Relaxed structures: Pnma ZrPtGe(001) on Pc Ag2ZnSiS4(010)

2 cells of ZrPtGe(001) on 1 of Ag2ZnSiS4(010), with [100] along [100]; the film is strained by −1.2% and −4.2% in the plane and +2.5% along its normal. The learned potential PET-MAD placed the film on the substrate, for up to three pairs of terminations. DFT then relaxed up to 6 Å on each side of the interface, with the rest of the substrate held and the rest of the film rigid, and the same atoms of each slab alone.

The interface (12 Ag, 12 Ge, 12 Pt, 24 S, 6 Si, 6 Zn and 12 Zr atoms), relaxed in r2SCAN+rVV10:
84
Lattice="6.4021 0 0 -0.0649 7.8577 0 0 0 43.2" pbc="T T F"
S 3.693 6.219 6.744
S 4.041 1.838 7.068
Ag 5.93 5.83 7.623
S 1.083 0.064 7.671
Zn 6.156 1.883 7.808
Si 3.239 0.031 7.883
Ag 3.35 4.118 8.097
S 0.747 3.829 8.441
Ag -0.065 7.834 10.024
S 3.788 7.838 9.97
Si 0.008 3.986 10.447
S 4.279 4.074 10.516
Zn 3.191 5.993 11.222
Ag 3.086 1.981 11.281
S 0.851 5.757 11.271
S 0.596 2.172 11.416
S 3.778 6.128 13.493
Ag 6.261 5.905 13.627
S 4.054 1.79 13.65
Zn 6.378 2.027 13.666
S 1.091 0.139 14.418
Si 3.217 0.037 14.517
Ag 3.169 3.929 14.722
S 0.648 3.872 14.893
S 3.817 7.801 16.544
Ag 0 0 16.716
Si -0.017 3.966 16.92
S 4.26 4.068 17.019
Ag 3.092 1.976 17.81
S 0.821 5.719 17.787
Zn 3.145 5.955 17.771
S 0.61 2.199 17.944
S 3.776 6.219 19.994
Ag 6.267 6.226 20.098
S 4.07 1.808 20.163
Zn 0.008 1.994 20.205
Ag 3.143 3.974 21.025
Si 3.205 0.093 21.087
S 0.658 4.012 21.206
S 1.076 0.239 21.274
S 3.895 7.811 23.08
Si 0.031 4.042 23.214
S 4.341 4.192 23.248
Ag 6.328 0.107 24.175
S 0.948 2.427 24.343
S 0.977 5.666 24.319
Ag 3.701 2.061 24.667
Zn 3.489 5.995 24.685
Pt 2.131 0.092 26.137
Pt 2.081 4.082 26.09
Ge 4.612 0.069 26.328
Ge 4.592 4.058 26.37
Zr 0.003 2.1 26.779
Zr 0.013 5.985 26.8
Zr 3.248 2.09 27.938
Zr 3.237 5.978 27.941
Ge 1.339 4.028 28.45
Ge 1.359 0.127 28.465
Pt 5.279 0.117 28.793
Pt 5.252 4.042 28.86
Pt 0.766 2.078 29.895
Pt 0.75 6.003 29.874
Ge 4.667 2.066 30.319
Ge 4.644 6.02 30.325
Zr 2.84 0.11 30.79
Zr 2.807 4.042 30.789
Zr 6.062 0.111 31.856
Zr 6.029 4.04 31.856
Ge 1.459 2.078 32.36
Ge 1.427 6.007 32.36
Pt 3.955 2.075 32.757
Pt 3.922 6.004 32.757
Pt 2.062 0.117 33.855
Pt 2.03 4.046 33.855
Ge 4.568 0.113 34.155
Ge 4.536 4.042 34.155
Zr 0.082 2.079 34.841
Zr 0.049 6.007 34.841
Zr 3.21 2.082 35.779
Zr 3.178 6.01 35.779
Ge 1.435 0.109 36.475
Pt 5.301 0.117 36.493
Ge 1.402 4.038 36.475
Pt 5.268 4.046 36.493

The slab of Pc Ag2ZnSiS4(010) alone (12 Ag, 24 S, 6 Si and 6 Zn atoms), relaxed in r2SCAN+rVV10:
48
Lattice="6.4021 0 0 -0.0649 7.8577 0 0 0 32" pbc="T T F"
S 3.693 6.219 7.023
S 4.041 1.838 7.348
Ag 5.93 5.83 7.903
S 1.083 0.064 7.95
Zn 6.156 1.883 8.088
Si 3.239 0.031 8.163
Ag 3.35 4.118 8.376
S 0.747 3.829 8.721
S 3.788 7.838 10.249
Ag -0.065 7.834 10.304
Si 0.008 3.986 10.726
S 4.279 4.074 10.796
Zn 3.191 5.993 11.501
Ag 3.086 1.981 11.56
S 0.851 5.757 11.551
S 0.596 2.172 11.696
S 3.778 6.128 13.773
S 4.054 1.79 13.93
Zn 6.378 2.027 13.946
Ag 6.261 5.905 13.907
S 1.091 0.139 14.698
Si 3.217 0.037 14.797
Ag 3.169 3.929 15.001
S 0.648 3.872 15.173
S 3.817 7.801 16.824
Ag 0 0 16.996
Si -0.017 3.966 17.2
S 4.26 4.068 17.299
Ag 3.092 1.976 18.09
S 0.821 5.719 18.067
Zn 3.145 5.955 18.051
S 0.61 2.199 18.224
S 3.774 6.116 20.303
Ag 6.263 5.925 20.438
S 4.074 1.841 20.452
Zn 0.017 2.065 20.496
S 1.112 0.152 21.218
Si 3.245 0.066 21.283
S 0.629 3.911 21.742
Ag 3.178 3.923 21.683
S 3.912 7.769 23.292
Ag 0.17 0.173 23.635
Si 0.013 3.961 23.823
Zn 2.923 5.808 23.901
S 4.253 3.994 24.034
Ag 2.771 1.919 24.096
S 0.807 5.768 24.656
S 0.529 2.286 24.963

The strained slab of Pnma ZrPtGe(001) alone (12 Ge, 12 Pt and 12 Zr atoms), relaxed in r2SCAN+rVV10:
36
Lattice="6.4021 0 0 -0.0649 7.8577 0 0 0 24" pbc="T T F"
Pt 2.123 0.111 6.855
Ge 4.673 0.106 6.862
Pt 2.091 4.04 6.854
Ge 4.64 4.035 6.862
Zr 0.086 2.08 7.55
Zr 0.054 6.009 7.55
Zr 3.334 2.074 8.525
Zr 3.302 6.002 8.525
Ge 1.419 0.116 9.189
Ge 1.386 4.045 9.189
Pt 5.304 0.117 9.448
Pt 5.272 4.046 9.448
Pt 0.784 2.078 10.551
Pt 0.752 6.007 10.551
Ge 4.689 2.081 10.975
Ge 4.657 6.01 10.975
Zr 2.881 0.114 11.478
Zr 2.849 4.043 11.478
Zr 6.087 0.114 12.525
Zr 6.054 4.042 12.525
Ge 1.484 2.08 13.029
Ge 1.451 6.009 13.029
Pt 3.979 2.078 13.426
Pt 3.947 6.006 13.426
Pt 2.087 0.119 14.524
Pt 2.055 4.048 14.524
Ge 4.593 0.115 14.824
Ge 4.561 4.044 14.824
Zr 0.107 2.081 15.51
Zr 0.074 6.01 15.51
Zr 3.235 2.084 16.448
Zr 3.202 6.012 16.448
Ge 1.46 0.111 17.144
Ge 1.427 4.04 17.144
Pt 5.325 0.119 17.163
Pt 5.293 4.048 17.163

The interface (12 Ag, 12 Ge, 12 Pt, 24 S, 6 Si, 6 Zn and 12 Zr atoms), relaxed in r2SCAN+rVV10:
84
Lattice="6.4021 0 0 -0.0649 7.8577 0 0 0 44.8" pbc="T T F"
S 3.693 6.219 7.222
S 4.041 1.838 7.546
S 1.083 0.064 8.149
Ag 5.93 5.83 8.101
Zn 6.156 1.883 8.286
Si 3.239 0.031 8.361
Ag 3.35 4.118 8.574
S 0.747 3.829 8.919
S 3.788 7.838 10.448
Ag -0.065 7.834 10.502
Si 0.008 3.986 10.925
S 4.279 4.074 10.994
S 0.851 5.757 11.749
Zn 3.191 5.993 11.7
Ag 3.086 1.981 11.759
S 0.596 2.172 11.894
S 3.778 6.128 13.971
S 4.054 1.79 14.128
Zn 6.378 2.027 14.144
Ag 6.261 5.905 14.105
S 1.091 0.139 14.896
Si 3.217 0.037 14.995
Ag 3.169 3.929 15.199
S 0.648 3.872 15.371
S 3.817 7.801 17.022
Ag 0 0 17.194
Si -0.017 3.966 17.398
S 4.26 4.068 17.497
Zn 3.145 5.955 18.249
Ag 3.092 1.976 18.288
S 0.821 5.719 18.265
S 0.61 2.199 18.422
S 3.828 6.183 20.449
S 4.12 1.758 20.621
Ag 6.327 6.041 20.646
Zn 0.059 1.99 20.702
Si 3.21 0.049 21.519
Ag 3.261 3.942 21.47
S 1.094 0.178 21.678
S 0.791 3.933 21.837
S 3.883 7.76 23.515
S 4.474 4.109 23.715
Si 0.202 3.961 23.874
Ag 6.188 7.855 24.721
S 0.991 2.254 24.944
S 1.09 5.653 24.942
Ag 3.616 2.002 25.039
Zn 3.559 5.898 24.983
Ge 4.237 7.842 26.72
Ge 4.281 3.923 26.784
Zr 6.126 2.007 27.189
Zr 6.112 5.844 27.197
Zr 3.011 1.951 28.188
Zr 2.976 5.877 28.166
Ge 1.106 7.85 28.483
Ge 1.146 3.92 28.557
Pt 5.046 3.918 29.233
Pt 5.036 7.845 29.155
Pt 0.563 1.948 30.153
Pt 0.535 5.888 30.15
Ge 4.429 1.937 30.57
Ge 4.393 5.897 30.563
Zr 2.542 3.916 30.999
Zr 2.496 7.848 30.967
Zr 5.805 3.92 32.119
Zr 5.77 7.845 32.115
Ge 1.271 1.958 32.619
Ge 1.239 5.887 32.619
Pt 3.749 1.948 32.982
Pt 3.716 5.877 32.982
Pt 1.721 0 34.263
Pt 1.689 3.929 34.263
Ge 4.215 3.916 34.373
Ge 4.183 7.845 34.373
Zr 6.147 1.962 34.979
Zr 6.114 5.891 34.979
Zr 3.03 1.954 36.107
Zr 2.998 5.883 36.107
Pt 4.9 3.91 36.723
Pt 4.868 7.838 36.723
Ge 1.372 3.916 37.006
Ge 1.34 7.844 37.006
Pt 0.203 1.946 37.59
Pt 0.171 5.875 37.59

The strained slab of Pnma ZrPtGe(001) alone (12 Ge, 12 Pt and 12 Zr atoms), relaxed in r2SCAN+rVV10:
36
Lattice="6.4021 0 0 -0.0649 7.8577 0 0 0 24" pbc="T T F"
Ge 4.304 3.919 6.586
Ge 4.272 7.848 6.586
Zr 6.085 1.961 7.153
Zr 6.053 5.889 7.153
Zr 3.061 1.956 8.063
Zr 3.029 5.884 8.063
Ge 1.169 3.924 8.358
Ge 1.136 7.853 8.358
Pt 5.076 3.925 9.088
Pt 5.043 7.854 9.088
Pt 0.579 1.96 10.033
Pt 0.546 5.889 10.033
Ge 4.438 1.96 10.465
Ge 4.405 5.889 10.465
Zr 2.538 3.925 10.843
Zr 2.506 7.854 10.843
Zr 5.811 3.925 12.009
Zr 5.778 7.853 12.009
Ge 1.281 1.965 12.509
Ge 1.248 5.894 12.509
Pt 3.759 1.955 12.871
Pt 3.726 5.883 12.871
Pt 1.731 0.007 14.153
Pt 1.699 3.936 14.153
Ge 4.225 3.923 14.263
Ge 4.193 7.852 14.263
Zr 6.157 1.968 14.868
Zr 6.124 5.897 14.868
Zr 3.04 1.961 15.996
Zr 3.008 5.889 15.996
Pt 4.91 3.916 16.613
Pt 4.878 7.845 16.613
Ge 1.382 3.922 16.895
Ge 1.35 7.851 16.895
Pt 0.213 1.953 17.48
Pt 0.18 5.881 17.48

The interface (12 Ag, 12 Ge, 12 Pt, 24 S, 6 Si, 6 Zn and 12 Zr atoms), relaxed in r2SCAN+rVV10:
84
Lattice="6.4021 0 0 -0.0649 7.8577 0 0 0 44.8" pbc="T T F"
S 3.693 6.219 7.213
S 4.041 1.838 7.538
S 1.083 0.064 8.14
Ag 5.93 5.83 8.093
Zn 6.156 1.883 8.278
Si 3.239 0.031 8.353
Ag 3.35 4.118 8.566
S 0.747 3.829 8.911
S 3.788 7.838 10.44
Ag -0.065 7.834 10.494
Si 0.008 3.986 10.916
S 4.279 4.074 10.986
S 0.851 5.757 11.741
Zn 3.191 5.993 11.691
Ag 3.086 1.981 11.751
S 0.596 2.172 11.886
S 3.778 6.128 13.963
S 4.054 1.79 14.12
Zn 6.378 2.027 14.136
Ag 6.261 5.905 14.097
S 1.091 0.139 14.888
Si 3.217 0.037 14.987
Ag 3.169 3.929 15.191
S 0.648 3.872 15.363
S 3.817 7.801 17.014
Ag 0 0 17.186
Si -0.017 3.966 17.39
S 4.26 4.068 17.489
Zn 3.145 5.955 18.241
Ag 3.092 1.976 18.28
S 0.821 5.719 18.257
S 0.61 2.199 18.414
S 3.808 6.149 20.478
S 4.064 1.886 20.643
Zn 0.002 2.045 20.671
Ag 6.287 5.894 20.659
S 1.124 0.15 21.393
Si 3.25 0.088 21.452
S 0.735 3.874 21.902
Ag 3.292 4.018 21.906
S 4 0.044 23.436
Ag 0.011 7.264 23.646
Si 0.092 3.73 23.932
S 4.406 4.069 24.225
S 0.521 1.818 24.731
S 1.105 5.39 24.947
Zn 3.255 6.323 24.932
Ag 2.947 1.579 25.263
Pt 4.89 5.218 26.496
Pt 5.313 1.34 26.603
Pt 3.271 7.374 27.352
Pt 3.314 3.156 27.481
Ge 6.026 3.389 27.631
Ge 5.91 7.12 27.591
Zr 1.519 5.319 27.732
Zr 1.386 1.311 28.093
Zr 4.533 1.348 29.298
Zr 4.496 5.256 29.295
Ge 2.595 3.349 29.819
Ge 2.609 7.202 29.77
Pt 0.105 3.309 30.104
Pt 0.104 7.249 30.065
Pt 2.083 1.337 31.215
Pt 2.041 5.284 31.274
Ge 6.001 1.338 31.653
Ge 5.957 5.29 31.652
Zr 4.122 3.309 32.137
Zr 4.09 7.238 32.137
Zr 0.892 3.311 33.229
Zr 0.859 7.24 33.229
Ge 2.754 1.348 33.671
Ge 2.721 5.277 33.671
Pt 5.292 1.352 34.112
Pt 5.26 5.281 34.112
Pt 3.395 3.315 35.062
Pt 3.362 7.244 35.062
Ge 5.932 3.313 35.731
Ge 5.9 7.242 35.731
Zr 1.387 1.35 36.112
Zr 1.354 5.278 36.112
Zr 4.401 1.352 36.947
Zr 4.369 5.281 36.947
Ge 2.663 3.311 37.612
Ge 2.631 7.24 37.612

The strained slab of Pnma ZrPtGe(001) alone (12 Ge, 12 Pt and 12 Zr atoms), relaxed in r2SCAN+rVV10:
36
Lattice="6.4021 0 0 -0.0649 7.8577 0 0 0 24" pbc="T T F"
Pt 5.331 1.326 6.498
Pt 4.18 5.275 6.708
Ge 6.003 3.587 6.944
Ge 6.01 6.942 6.953
Pt 3.222 2.814 7.257
Pt 3.157 7.716 7.256
Zr 1.564 5.256 7.866
Zr 1.145 1.342 8.027
Zr 4.537 1.335 9.157
Zr 4.583 5.263 9.206
Ge 2.619 3.299 9.64
Ge 2.584 7.222 9.639
Pt 0.081 3.327 9.829
Pt 0.051 7.212 9.83
Pt 2.113 1.329 11.087
Pt 2.071 5.258 11.066
Ge 6.042 1.338 11.488
Ge 6.01 5.267 11.547
Zr 4.15 3.298 11.987
Zr 4.118 7.226 11.987
Zr 0.919 3.3 13.079
Zr 0.887 7.229 13.079
Ge 2.782 1.336 13.52
Ge 2.749 5.265 13.52
Pt 5.32 1.34 13.961
Pt 5.288 5.269 13.961
Pt 3.422 3.304 14.912
Pt 3.39 7.232 14.912
Ge 5.96 3.301 15.581
Ge 5.928 7.23 15.581
Zr 1.415 1.338 15.961
Zr 1.382 5.267 15.961
Zr 4.429 1.341 16.797
Zr 4.396 5.269 16.797
Ge 2.691 3.3 17.461
Ge 2.659 7.228 17.461
